Relaxed structures from a DFT study of Cr on Cu's site at the 1/2⟨110⟩ 60° dislocation in Cu (Fm-3m)

They can include metastable forms and reference structures, such as a clean host or a free molecule. Learned potentials proposed many of the starting structures, and made any amorphous part.

The defect in the dipole's cell (CrCu629, net moment 3.7 μB), relaxed in PBEsol with the first 420 atoms held:
630
Lattice="38.3183 0 -0.6299 1.134 24.7042 0.6525 0 0 7.559" pbc="T T T"
Cu 37.302 9.267 -0.253
Cu 34.447 11.239 -0.177
Cu 31.819 0.883 -0.057
Cu 28.772 2.868 -0.083
Cu 25.798 4.902 -0.086
Cu 21.376 4.965 -0.121
Cu 16.905 5.121 -0.135
Cu 22.924 6.986 -0.073
Cu 27.272 6.958 -0.053
Cu 31.613 7.018 -0.056
Cu 18.603 7.118 -0.092
Cu 35.933 7.139 -0.117
Cu 33.022 9.123 -0.106
Cu 30.176 11.139 -0.064
Cu 31.607 13.244 -0.091
Cu 36.321 1.027 0.007
Cu 33.232 2.956 -0.027
Cu 37.722 3.107 0.033
Cu 30.205 4.933 -0.049
Cu 34.618 5.036 -0.019
Cu 24.434 9.028 -0.037
Cu 28.729 9.04 -0.048
Cu 20.152 9.137 -0.045
Cu 1.882 7.311 0.271
Cu 33.239 19.514 0.436
Cu 31.522 23.528 0.525
Cu 34.638 21.572 0.59
Cu 36.044 23.65 0.636
Cu 2.519 1.179 0.718
Cu 0.779 5.183 0.729
Cu 37.773 19.651 0.664
Cu 39.147 21.733 0.676
Cu 3.948 3.23 0.837
Cu 36.519 17.538 0.844
Cu 7.054 1.239 0.867
Cu 38.01 13.446 0.908
Cu 11.574 1.232 0.953
Cu 8.514 3.272 1.002
Cu 5.376 5.264 1.049
Cu 36.582 11.314 0.997
Cu 35.155 15.408 1.004
Cu 13.071 3.241 1.051
Cu 19.151 5.034 1.129
Cu 14.624 5.216 1.125
Cu 9.965 5.306 1.124
Cu 38.073 7.225 1.056
Cu 35.164 9.186 1.094
Cu 33.741 13.292 1.095
Cu 29.57 0.842 1.157
Cu 34.068 0.947 1.237
Cu 31.001 2.902 1.207
Cu 23.59 4.921 1.154
Cu 28.002 4.907 1.194
Cu 32.408 4.977 1.225
Cu 20.756 7.04 1.176
Cu 25.098 6.959 1.198
Cu 29.444 6.98 1.209
Cu 33.777 7.071 1.185
Cu 16.478 7.215 1.163
Cu 8.213 7.37 1.197
Cu 12.332 7.409 1.169
Cu 26.582 9.021 1.222
Cu 22.288 9.067 1.22
Cu 30.876 9.075 1.191
Cu 18.027 9.23 1.212
Cu 13.807 9.441 1.219
Cu 9.595 9.493 1.25
Cu 28.043 11.108 1.226
Cu 32.311 11.181 1.15
Cu 32.265 17.403 1.168
Cu 35.471 3.026 1.258
Cu 36.843 5.107 1.274
Cu 5.38 9.435 1.33
Cu 6.79 11.538 1.327
Cu 15.279 11.455 1.26
Cu 11.032 11.574 1.276
Cu 8.23 13.638 1.325
Cu 12.496 13.624 1.302
Cu 9.696 15.72 1.333
Cu 6.839 17.767 1.347
Cu 3.883 19.775 1.335
Cu 2.234 23.81 1.326
Cu 4.005 7.338 1.35
Cu 2.533 11.462 1.442
Cu 3.964 13.57 1.393
Cu 1.111 15.571 1.445
Cu 5.401 15.675 1.358
Cu 2.503 17.683 1.365
Cu 11.186 17.778 1.36
Cu 8.288 19.837 1.367
Cu 5.296 21.849 1.355
Cu 9.753 21.882 1.421
Cu 6.732 23.905 1.412
Cu 1.119 9.351 1.524
Cu 11.227 23.913 1.505
Cu 32.362 21.517 1.75
Cu 0.26 1.11 1.93
Cu 35.528 19.575 1.856
Cu 36.899 21.653 1.904
Cu 33.785 23.576 1.852
Cu 38.3 23.733 1.927
Cu 1.669 3.186 1.986
Cu 38.663 17.619 2.031
Cu 4.785 1.219 2.052
Cu 9.318 1.248 2.18
Cu 6.231 3.251 2.2
Cu 3.078 5.236 2.17
Cu 38.716 11.397 2.162
Cu 37.29 15.494 2.156
Cu 34.39 17.446 2.242
Cu 10.794 3.279 2.294
Cu 37.302 9.267 2.267
Cu 34.447 11.239 2.343
Cu 35.876 13.363 2.262
Cu 28.772 2.868 2.437
Cu 25.798 4.902 2.434
Cu 21.376 4.965 2.399
Cu 16.905 5.121 2.384
Cu 7.662 5.286 2.365
Cu 12.299 5.29 2.387
Cu 22.924 6.986 2.447
Cu 18.603 7.118 2.427
Cu 35.933 7.139 2.403
Cu 14.389 7.326 2.424
Cu 10.282 7.41 2.438
Cu 33.022 9.123 2.414
Cu 31.607 13.244 2.429
Cu 33.018 15.344 2.383
Cu 31.819 0.883 2.463
Cu 36.321 1.027 2.526
Cu 33.232 2.956 2.492
Cu 30.205 4.933 2.47
Cu 34.618 5.036 2.501
Cu 27.272 6.958 2.466
Cu 31.613 7.018 2.463
Cu 6.117 7.343 2.503
Cu 24.434 9.028 2.483
Cu 28.729 9.04 2.472
Cu 20.152 9.137 2.475
Cu 15.915 9.339 2.473
Cu 7.49 9.461 2.54
Cu 11.7 9.499 2.49
Cu 30.176 11.139 2.456
Cu 13.156 11.537 2.525
Cu 37.722 3.107 2.552
Cu 4.665 11.505 2.634
Cu 8.911 11.566 2.556
Cu 6.098 13.609 2.611
Cu 10.362 13.648 2.569
Cu 7.548 15.706 2.6
Cu 11.843 15.705 2.593
Cu 4.669 17.732 2.61
Cu 9.011 17.784 2.611
Cu 1.675 19.72 2.579
Cu 6.086 19.815 2.609
Cu 10.493 19.836 2.647
Cu 3.066 21.799 2.589
Cu 7.524 21.876 2.647
Cu 4.482 23.87 2.623
Cu 3.256 9.406 2.669
Cu 1.828 13.517 2.715
Cu 3.254 15.63 2.651
Cu 8.982 23.918 2.724
Cu 1.882 7.311 2.79
Cu 33.239 19.514 2.956
Cu 31.522 23.528 3.045
Cu 34.638 21.572 3.11
Cu 2.519 1.179 3.238
Cu 0.779 5.183 3.249
Cu 37.773 19.651 3.183
Cu 39.147 21.733 3.195
Cu 36.044 23.65 3.156
Cu 7.054 1.239 3.387
Cu 3.948 3.23 3.357
Cu 38.01 13.446 3.427
Cu 36.519 17.538 3.364
Cu 11.574 1.232 3.472
Cu 8.514 3.272 3.521
Cu 36.582 11.314 3.517
Cu 35.155 15.408 3.524
Cu 13.071 3.241 3.571
Cu 19.151 5.034 3.649
Cu 14.624 5.216 3.644
Cu 5.376 5.264 3.569
Cu 9.965 5.306 3.644
Cu 38.073 7.225 3.576
Cu 35.164 9.186 3.614
Cu 33.741 13.292 3.615
Cu 29.57 0.842 3.676
Cu 31.001 2.902 3.727
Cu 23.59 4.921 3.674
Cu 28.002 4.907 3.713
Cu 32.408 4.977 3.744
Cu 20.756 7.04 3.696
Cu 25.098 6.959 3.718
Cu 29.444 6.98 3.729
Cu 33.777 7.071 3.705
Cu 16.478 7.215 3.683
Cu 8.213 7.37 3.717
Cu 12.332 7.409 3.689
Cu 26.582 9.021 3.741
Cu 22.288 9.067 3.739
Cu 30.876 9.075 3.711
Cu 18.027 9.23 3.732
Cu 13.807 9.441 3.739
Cu 28.043 11.108 3.746
Cu 32.311 11.181 3.669
Cu 32.265 17.403 3.688
Cu 34.068 0.947 3.757
Cu 35.471 3.026 3.777
Cu 36.843 5.107 3.793
Cu 5.38 9.435 3.849
Cu 9.595 9.493 3.769
Cu 6.79 11.538 3.847
Cu 15.279 11.455 3.779
Cu 11.032 11.574 3.796
Cu 8.23 13.638 3.844
Cu 12.496 13.624 3.822
Cu 2.234 23.81 3.846
Cu 4.005 7.338 3.87
Cu 3.964 13.57 3.913
Cu 5.401 15.675 3.878
Cu 9.696 15.72 3.853
Cu 2.503 17.683 3.885
Cu 6.839 17.767 3.866
Cu 11.186 17.778 3.88
Cu 3.883 19.775 3.854
Cu 8.288 19.837 3.887
Cu 5.296 21.849 3.875
Cu 9.753 21.882 3.941
Cu 6.732 23.905 3.932
Cu 1.119 9.351 4.043
Cu 2.533 11.462 3.961
Cu 1.111 15.571 3.965
Cu 11.227 23.913 4.024
Cu 32.362 21.517 4.27
Cu 0.26 1.11 4.449
Cu 35.528 19.575 4.376
Cu 36.899 21.653 4.424
Cu 33.785 23.576 4.372
Cu 38.3 23.733 4.447
Cu 1.669 3.186 4.505
Cu 38.663 17.619 4.55
Cu 4.785 1.219 4.571
Cu 9.318 1.248 4.7
Cu 6.231 3.251 4.719
Cu 3.078 5.236 4.69
Cu 38.716 11.397 4.681
Cu 37.29 15.494 4.676
Cu 10.794 3.279 4.814
Cu 37.302 9.267 4.786
Cu 35.876 13.363 4.781
Cu 34.39 17.446 4.762
Cu 21.376 4.965 4.919
Cu 16.905 5.121 4.904
Cu 7.662 5.286 4.885
Cu 12.299 5.29 4.907
Cu 18.603 7.118 4.947
Cu 35.933 7.139 4.922
Cu 14.389 7.326 4.943
Cu 33.022 9.123 4.934
Cu 34.447 11.239 4.862
Cu 31.607 13.244 4.948
Cu 33.018 15.344 4.902
Cu 31.819 0.883 4.982
Cu 36.321 1.027 5.046
Cu 28.772 2.868 4.956
Cu 33.232 2.956 5.012
Cu 25.798 4.902 4.953
Cu 30.205 4.933 4.99
Cu 34.618 5.036 5.02
Cu 22.924 6.986 4.966
Cu 27.272 6.958 4.986
Cu 31.613 7.018 4.983
Cu 6.117 7.343 5.022
Cu 10.282 7.41 4.958
Cu 24.434 9.028 5.003
Cu 28.729 9.04 4.992
Cu 20.152 9.137 4.994
Cu 15.915 9.339 4.992
Cu 11.7 9.499 5.01
Cu 30.176 11.139 4.975
Cu 13.156 11.537 5.045
Cu 37.722 3.107 5.072
Cu 7.49 9.461 5.06
Cu 8.911 11.566 5.076
Cu 6.098 13.609 5.131
Cu 10.362 13.648 5.089
Cu 7.548 15.706 5.12
Cu 11.843 15.705 5.113
Cu 4.669 17.732 5.129
Cu 9.011 17.784 5.13
Cu 1.675 19.72 5.099
Cu 6.086 19.815 5.129
Cu 3.066 21.799 5.109
Cu 4.482 23.87 5.142
Cu 3.256 9.406 5.188
Cu 4.665 11.505 5.153
Cu 1.828 13.517 5.234
Cu 3.254 15.63 5.17
Cu 10.493 19.836 5.167
Cu 7.524 21.876 5.167
Cu 8.982 23.918 5.244
Cu 1.882 7.311 5.31
Cu 33.239 19.514 5.476
Cu 34.638 21.571 5.63
Cu 31.522 23.528 5.564
Cu 37.773 19.651 5.703
Cu 39.147 21.733 5.715
Cu 36.044 23.65 5.675
Cu 2.519 1.179 5.758
Cu 0.779 5.183 5.768
Cu 7.054 1.239 5.907
Cu 3.948 3.23 5.877
Cu 38.01 13.446 5.947
Cu 36.519 17.538 5.883
Cu 11.574 1.232 5.992
Cu 8.514 3.272 6.041
Cu 36.582 11.314 6.036
Cu 35.155 15.408 6.043
Cu 13.071 3.241 6.09
Cu 5.376 5.264 6.088
Cu 38.073 7.225 6.096
Cu 35.164 9.186 6.133
Cu 33.741 13.292 6.134
Cu 29.57 0.842 6.196
Cu 31.001 2.902 6.247
Cu 23.59 4.921 6.194
Cu 28.002 4.907 6.233
Cu 19.151 5.034 6.168
Cu 14.624 5.216 6.164
Cu 9.965 5.306 6.164
Cu 20.756 7.04 6.215
Cu 25.098 6.959 6.237
Cu 29.444 6.98 6.249
Cu 33.777 7.071 6.224
Cu 16.478 7.215 6.202
Cu 8.213 7.37 6.236
Cu 12.332 7.409 6.209
Cu 30.876 9.075 6.231
Cu 32.311 11.181 6.189
Cu 32.265 17.403 6.207
Cu 34.068 0.947 6.277
Cu 35.471 3.026 6.297
Cu 32.408 4.977 6.264
Cu 36.843 5.107 6.313
Cu 26.582 9.021 6.261
Cu 22.288 9.067 6.259
Cu 18.027 9.23 6.251
Cu 13.807 9.441 6.258
Cu 9.595 9.493 6.289
Cu 28.043 11.108 6.265
Cu 15.279 11.455 6.299
Cu 11.032 11.574 6.316
Cu 12.496 13.624 6.342
Cu 4.005 7.338 6.389
Cu 5.38 9.435 6.369
Cu 6.79 11.538 6.367
Cu 3.964 13.57 6.433
Cu 8.23 13.638 6.364
Cu 5.401 15.675 6.397
Cu 9.696 15.72 6.373
Cu 2.503 17.683 6.404
Cu 6.839 17.767 6.386
Cu 11.186 17.778 6.4
Cu 3.883 19.775 6.374
Cu 8.288 19.837 6.406
Cu 5.296 21.849 6.395
Cu 2.234 23.81 6.365
Cu 2.533 11.462 6.481
Cu 1.111 15.571 6.484
Cu 9.753 21.882 6.461
Cu 6.732 23.905 6.452
Cu 11.227 23.913 6.544
Cu 1.119 9.351 6.563
Cu 32.362 21.517 6.789
Cu 35.528 19.575 6.895
Cu 36.899 21.653 6.944
Cu 33.785 23.576 6.892
Cu 0.26 1.11 6.969
Cu 1.669 3.186 7.025
Cu 38.3 23.733 6.966
Cu 4.785 1.219 7.091
Cu 38.663 17.619 7.07
Cu 9.318 1.248 7.22
Cu 6.231 3.251 7.239
Cu 3.078 5.236 7.209
Cu 38.716 11.397 7.201
Cu 37.29 15.494 7.196
Cu 10.794 3.279 7.334
Cu 35.876 13.363 7.301
Cu 34.39 17.446 7.281
Cu 7.662 5.286 7.405
Cu 12.299 5.29 7.426
Cu 33.018 15.344 7.422
Cu 6.117 7.343 7.542
Cu 14.389 7.326 7.463
Cu 10.282 7.41 7.478
Cu 15.915 9.339 7.512
Cu 11.7 9.499 7.53
Cu 7.49 9.461 7.58
Cu 13.156 11.537 7.565
Cu 8.911 11.566 7.595
Cu 10.362 13.648 7.61
Cu 7.548 15.706 7.64
Cu 11.843 15.705 7.633
Cu 4.669 17.732 7.649
Cu 1.675 19.72 7.619
Cu 6.086 19.815 7.648
Cu 3.066 21.799 7.628
Cu 3.256 9.406 7.708
Cu 4.665 11.505 7.673
Cu 6.098 13.609 7.651
Cu 3.254 15.63 7.69
Cu 9.011 17.784 7.651
Cu 10.493 19.836 7.686
Cu 7.524 21.876 7.688
Cu 4.482 23.87 7.662
Cu 1.828 13.517 7.754
Cu 8.982 23.918 7.763
Cu 18.339 0.992 -0.261
Cu 27.322 0.827 -0.153
Cu 22.834 0.85 -0.226
Cu 19.851 2.971 -0.182
Cu 24.317 2.869 -0.145
Cu 25.913 11.093 -0.016
Cu 21.646 11.156 -0.004
Cu 23.118 13.182 0.029
Cu 27.36 13.183 -0.006
Cu 28.776 15.288 0.006
Cu 30.15 17.398 0.035
Cu 24.564 15.245 0.06
Cu 20.345 15.356 0.082
Cu 21.854 17.331 0.149
Cu 25.964 17.347 0.113
Cu 24.078 19.452 0.179
Cu 28.661 19.46 0.204
Cu 20.966 21.568 0.246
Cu 25.537 21.473 0.276
Cu 22.48 23.549 0.333
Cu 30.084 21.495 0.382
Cu 26.995 23.501 0.393
Cu 20.589 0.906 1.014
Cu 16.083 1.09 0.985
Cu 25.073 0.824 1.064
Cu 22.088 2.905 1.092
Cu 26.544 2.857 1.144
Cu 17.603 3.061 1.066
Cu 29.48 13.21 1.22
Cu 30.89 15.311 1.211
Cu 23.78 11.103 1.252
Cu 19.517 11.243 1.256
Cu 25.24 13.168 1.276
Cu 20.99 13.251 1.296
Cu 16.751 13.47 1.299
Cu 22.462 15.249 1.341
Cu 26.669 15.26 1.3
Cu 18.239 15.486 1.343
Cu 13.986 15.659 1.338
Cu 23.91 17.326 1.385
Cu 28.045 17.38 1.353
Cu 19.781 17.497 1.393
Cu 15.52 17.684 1.383
Cu 26.378 19.443 1.44
Cu 21.699 19.484 1.443
Cu 17.138 19.688 1.431
Cu 12.701 19.812 1.405
Cu 30.941 19.481 1.535
Cu 23.237 21.476 1.51
Cu 18.695 21.663 1.492
Cu 14.211 21.823 1.469
Cu 15.712 23.817 1.548
Cu 27.806 21.477 1.574
Cu 24.728 23.499 1.615
Cu 20.218 23.632 1.578
Cu 29.256 23.508 1.71
Cu 13.827 1.177 2.232
Cu 22.831 0.847 2.293
Cu 18.336 1 2.257
Cu 19.852 2.97 2.337
Cu 15.343 3.156 2.32
Cu 27.319 0.824 2.366
Cu 24.316 2.868 2.374
Cu 25.912 11.093 2.504
Cu 21.646 11.155 2.515
Cu 17.397 11.35 2.516
Cu 23.12 13.174 2.55
Cu 27.36 13.183 2.514
Cu 28.775 15.288 2.526
Cu 18.869 13.361 2.558
Cu 14.626 13.561 2.56
Cu 24.567 15.241 2.582
Cu 20.349 15.367 2.601
Cu 16.118 15.583 2.602
Cu 25.964 17.348 2.635
Cu 21.859 17.362 2.649
Cu 30.15 17.398 2.554
Cu 17.667 17.603 2.649
Cu 13.357 17.744 2.632
Cu 24.047 19.439 2.69
Cu 28.664 19.46 2.723
Cu 19.392 19.597 2.69
Cu 14.911 19.761 2.68
Cu 16.446 21.753 2.742
Cu 11.981 21.866 2.709
Cu 25.518 21.46 2.795
Cu 20.961 21.555 2.758
Cu 17.962 23.729 2.821
Cu 13.468 23.881 2.791
Cu 30.084 21.495 2.902
Cu 22.475 23.54 2.852
Cu 26.987 23.494 2.912
Cu 20.589 0.906 3.533
Cu 16.083 1.09 3.506
Cu 25.072 0.823 3.583
Cu 22.087 2.906 3.612
Cu 17.603 3.059 3.588
Cu 26.544 2.858 3.663
Cu 29.48 13.21 3.739
Cu 30.889 15.311 3.731
Cu 23.78 11.102 3.774
Cu 19.517 11.244 3.775
Cu 25.24 13.168 3.796
Cu 20.99 13.252 3.814
Cu 16.751 13.47 3.819
Cu 22.462 15.255 3.849
Cu 26.669 15.26 3.821
Cu 18.239 15.485 3.863
Cu 13.985 15.659 3.857
Cu 23.91 17.325 3.905
Cu 28.046 17.38 3.872
Cu 19.78 17.497 3.912
Cu 15.521 17.684 3.902
Cu 21.697 19.481 3.933
Cu 17.139 19.688 3.946
Cu 12.701 19.812 3.927
Cu 26.38 19.441 3.953
Cu 23.233 21.473 4.037
Cu 18.695 21.664 4.008
Cu 14.21 21.823 3.99
Cu 30.941 19.481 4.055
Cu 27.807 21.477 4.091
Cu 24.727 23.498 4.135
Cu 20.216 23.639 4.088
Cu 15.712 23.816 4.069
Cu 29.256 23.507 4.229
Cu 22.832 0.851 4.812
Cu 18.339 0.993 4.778
Cu 13.827 1.177 4.751
Cu 15.342 3.157 4.84
Cu 27.322 0.826 4.885
Cu 24.316 2.87 4.894
Cu 19.852 2.971 4.857
Cu 25.913 11.093 5.023
Cu 21.646 11.156 5.035
Cu 17.397 11.349 5.036
Cu 27.359 13.183 5.034
Cu 28.776 15.288 5.046
Cu 23.117 13.183 5.069
Cu 18.868 13.358 5.077
Cu 14.626 13.561 5.08
Cu 24.565 15.243 5.103
Cu 20.345 15.357 5.119
Cu 16.118 15.583 5.121
Cu 30.15 17.398 5.074
Cu 21.856 17.336 5.151
Cu 25.964 17.347 5.157
Cu 17.666 17.601 5.17
Cu 13.357 17.744 5.151
Cu 24.083 19.449 5.201
Cu 28.662 19.46 5.243
Cu 19.391 19.601 5.203
Cu 14.917 19.761 5.2
Cu 11.98 21.866 5.229
Cu 25.537 21.471 5.312
Cu 20.962 21.576 5.267
Cu 16.449 21.752 5.262
Cu 17.965 23.726 5.342
Cu 13.468 23.881 5.311
Cu 30.085 21.495 5.421
Cu 26.995 23.499 5.431
Cu 22.478 23.55 5.372
Cu 16.083 1.09 6.025
Cu 25.081 0.833 6.103
Cu 20.59 0.909 6.053
Cu 22.088 2.906 6.132
Cu 17.604 3.058 6.107
Cu 26.547 2.861 6.183
Cu 23.78 11.105 6.292
Cu 19.518 11.243 6.295
Cu 25.24 13.167 6.316
Cu 29.481 13.21 6.259
Cu 20.991 13.251 6.334
Cu 16.749 13.468 6.339
Cu 26.669 15.26 6.34
Cu 30.89 15.311 6.25
Cu 22.459 15.261 6.374
Cu 18.237 15.482 6.383
Cu 13.985 15.659 6.377
Cu 23.895 17.343 6.426
Cu 28.046 17.38 6.392
Cu 19.786 17.494 6.431
Cu 15.52 17.684 6.422
Cu 12.702 19.812 6.445
Cu 26.381 19.444 6.477
Cr 21.732 19.48 6.466
Cu 17.145 19.688 6.468
Cu 18.704 21.659 6.529
Cu 14.21 21.823 6.509
Cu 30.94 19.481 6.575
Cu 23.272 21.509 6.553
Cu 27.81 21.479 6.612
Cu 20.222 23.632 6.614
Cu 15.713 23.816 6.588
Cu 24.746 23.519 6.655
Cu 29.258 23.509 6.749
Cu 13.827 1.177 7.271
Cu 15.342 3.157 7.359
Cu 17.397 11.349 7.556
Cu 18.868 13.358 7.597
Cu 14.626 13.562 7.6
Cu 16.118 15.584 7.641
Cu 17.666 17.601 7.688
Cu 13.357 17.744 7.671
Cu 19.39 19.599 7.737
Cu 14.917 19.762 7.719
Cu 11.98 21.866 7.749
Cu 16.45 21.752 7.78
Cu 13.468 23.881 7.831
Cu 17.965 23.727 7.86
